Relaxed structures from a DFT study of these cases:
- a Si dangling bond (backed by three Si, a centre of the Pb family) with added H near the interface of Si4O5N2 on Si(001)
- a Si dangling bond (backed by three Si, a centre of the Pb family) near the interface of Si4O5N2 on Si(001)

They can include metastable forms and reference structures, such as a clean host or a free molecule. Learned potentials proposed many of the starting structures, and made any amorphous part.

A periodic cell (H6N22O54Si154), relaxed in r2SCAN:
236
Lattice="11.5491 0 0 0 11.5491 0 -0.5436 -0.5228 28.8671" pbc="T T T"
O 10.915 7.304 0.162
O 0.395 11.344 0.294
O 3.304 11.317 0.321
Si 10.3 11.419 0.49
Si 2.195 3.552 0.638
Si 9.301 3.846 0.567
O 5.149 6.022 0.587
Si 4.572 7.534 0.646
Si 4.948 11.252 0.619
Si 5.196 3.281 0.818
Si 9.47 7.449 1.002
Si 2.272 7.582 1.011
Si 1.845 11.344 1.116
Si 9.56 1.787 1.807
O 5.556 8.07 1.831
Si 5.468 5.232 2.032
Si 1.79 5.516 2.015
Si 9.548 9.58 1.958
Si 5.483 1.455 2.13
Si 1.834 1.822 2.223
Si 9.375 5.515 2.228
Si 5.534 9.66 2.282
Si 1.814 9.415 2.375
Si 7.581 1.711 3.262
Si 11.35 1.849 3.409
Si 11.4 5.549 3.427
Si 7.386 5.596 3.417
Si 7.613 9.644 3.391
Si 3.644 5.549 3.502
Si 11.333 9.447 3.512
Si 3.692 1.715 3.625
Si 3.685 9.556 3.735
Si 7.491 3.638 4.736
Si 7.492 7.6 4.708
Si 7.577 -0.076 4.821
Si 11.348 7.489 4.812
Si 11.355 11.437 4.785
Si 3.693 3.674 4.914
Si 11.372 3.691 4.86
Si 3.691 7.502 4.871
Si 3.634 11.437 5.048
Si 9.4 7.519 6.142
Si 1.739 3.668 6.237
Si 5.637 3.656 6.218
Si 9.408 3.685 6.168
Si 1.728 7.521 6.187
Si 5.631 7.541 6.185
Si 5.649 11.413 6.222
Si 9.469 11.428 6.201
Si 1.66 11.423 6.254
Si 9.411 5.613 7.546
Si 1.698 9.462 7.537
Si 9.433 9.462 7.524
Si 5.618 1.749 7.6
Si 1.716 1.766 7.616
Si 9.445 1.777 7.581
Si 1.736 5.614 7.578
Si 5.639 5.611 7.554
Si 5.604 9.466 7.552
Si 3.67 1.734 8.928
Si 3.687 5.614 8.918
Si 11.348 5.614 8.931
Si 3.636 9.479 8.873
Si 7.518 9.467 8.92
Si 11.352 9.468 8.916
Si 7.526 1.738 8.958
Si 11.358 1.762 8.967
Si 7.522 5.611 8.954
Si -0.179 -0.177 10.327
Si 7.508 -0.186 10.337
Si -0.181 3.679 10.303
Si 3.673 3.659 10.267
Si 7.505 3.666 10.287
Si -0.179 7.565 10.283
Si 3.646 7.579 10.255
Si 7.511 7.558 10.293
Si 3.647 11.36 10.292
Si 1.765 3.635 11.649
Si 9.426 3.627 11.619
Si 5.579 3.674 11.645
Si 5.556 7.633 11.623
Si 9.451 7.586 11.631
Si 1.761 -0.193 11.709
Si 5.543 -0.174 11.682
Si 9.447 -0.194 11.693
Si 1.745 7.529 11.669
Si 9.462 5.598 12.845
Si 5.487 5.674 12.882
Si 9.41 1.733 13.042
Si 5.53 1.752 13.038
Si 1.751 5.556 12.986
Si 1.743 1.737 13.083
Si 1.803 9.43 13.095
Si 5.61 9.5 13.118
Si 9.465 9.455 13.102
Si 7.489 5.779 14.032
Si -0.229 5.392 14.246
Si -0.218 1.623 14.414
Si 7.456 1.724 14.386
Si 3.655 5.623 14.393
Si -0.129 9.333 14.446
Si 3.656 1.812 14.496
Si 3.713 9.424 14.538
Si 7.557 9.617 14.516
Si 7.228 3.87 15.261
Si -0.075 7.258 15.596
Si 7.535 7.542 15.587
Si 11.053 3.523 15.749
Si 3.748 -0.136 15.819
Si -0.182 11.257 15.815
Si 3.584 3.778 15.901
Si 3.741 7.455 15.915
Si 7.625 -0.015 16.053
Si 8.942 3.863 16.712
Si 5.609 4.461 16.827
Si 9.488 7.062 16.77
Si 1.76 0.16 17.007
H 1.784 1.657 17.003
Si 5.796 6.805 16.961
O 0.476 3.71 17.066
Si 1.75 6.833 17.068
Si 5.591 -0.048 17.313
N 9.263 5.406 17.413
Si 9.681 -0.033 17.468
Si 1.925 4.307 17.578
O 8.266 2.732 17.755
O 1.364 7.947 18.23
O 5.378 10.119 18.233
N 5.654 1.35 18.416
O 6.048 3.97 18.371
N 9.739 7.634 18.409
O 10.242 1.142 18.5
O 6.286 6.99 18.521
O 9.455 10.251 18.461
Si 6.889 2.602 18.61
Si 9.677 6.002 18.941
Si 1.856 -0.004 19.337
Si 9.377 8.949 19.416
O 11.126 5.489 19.45
N 3.567 -0.075 19.613
O 3.417 8.698 19.588
Si 4.434 9.965 19.572
Si 1.803 8.444 19.699
Si 4.552 1.343 19.776
N 1.073 1.585 19.856
Si 1.991 3.151 19.877
Si 7.135 7.072 19.901
Si 10.893 1.396 19.985
N 7.798 8.674 20.032
O 7.404 2.327 20.109
N 8.477 5.926 20.132
N 1.194 10.056 20.062
N 3.522 2.59 20.5
O 1.34 7.169 20.676
O 10.371 9.085 20.749
O 7.556 -0.287 20.82
Si 0.449 5.759 20.795
O 5.411 9.729 20.837
O 10.651 0.077 20.886
O 10.154 2.557 20.858
O 1.385 4.382 20.867
H 6.14 6.844 20.95
Si 7.018 9.758 21.086
Si 7.046 1.202 21.242
Si -0.104 10.254 21.172
N 5.36 1.185 21.343
Si 9.023 5.658 21.734
H 2.836 0.642 22.046
Si 3.87 1.681 22.045
N 10.763 5.883 22.024
Si 9.273 2.688 22.243
O 8.638 4.171 22.238
O 8.014 1.671 22.449
O 8.114 6.713 22.561
O 7.324 9.288 22.62
O 0.514 10.412 22.674
Si 7.24 7.829 23.325
O 5.653 7.436 23.368
O 10.209 2.442 23.53
O 3.958 2.08 23.628
H 1.244 4.716 23.748
Si 10.971 6.176 23.716
O 10.813 7.76 24.068
Si 1.014 10.916 24.16
O 2.53 -0.046 24.335
H 7.087 4.389 24.335
N 0.87 5.472 24.307
O 3.236 8.101 24.329
O 9.657 5.55 24.456
O 0.078 0.581 24.658
Si 4.715 7.521 24.685
Si 3.592 1.063 24.891
Si 10.492 1.689 24.93
N 7.844 7.76 24.926
N 0.888 9.504 25.116
N 7.118 4.962 25.166
Si 8.393 6.097 25.318
Si 10.915 8.774 25.338
O 4.921 0.291 25.407
O 4.607 6.035 25.368
O 9.797 9.934 25.422
Si 2.204 8.517 25.533
O 9.208 0.939 25.577
N 5.384 8.627 25.821
O 10.976 2.821 25.965
Si 1.355 5.564 25.963
Si 7.065 8.842 26.038
N 7.276 10.564 26.019
O 3.034 1.969 26.111
Si 5.74 5.153 26.163
O 1.812 7.094 26.207
Si 8.904 11.035 26.229
O 2.483 4.486 26.394
Si 5.932 -0.07 26.645
O 2.965 9.394 26.645
O 10.885 7.934 26.717
N 5.102 3.681 26.789
N 8.876 6.167 26.943
Si 3.407 3.296 27.004
N 0.011 5.273 27.009
Si 4.456 9.11 27.169
O 6.493 1.307 27.295
Si -0.397 3.634 27.344
O 6.297 6.043 27.414
Si 10.464 6.529 27.424
O 7.457 8.392 27.557
O 9.232 11.033 27.823
Si 6.083 2.76 27.923
Si 7.63 6.804 27.947
N 5.1 10.549 27.875
O 0.727 2.835 28.178
O 4.37 7.895 28.216
O 9.9 3.614 28.334
O 7.439 3.451 28.469
H 1.211 7.305 28.523
N 3.192 2.983 28.719
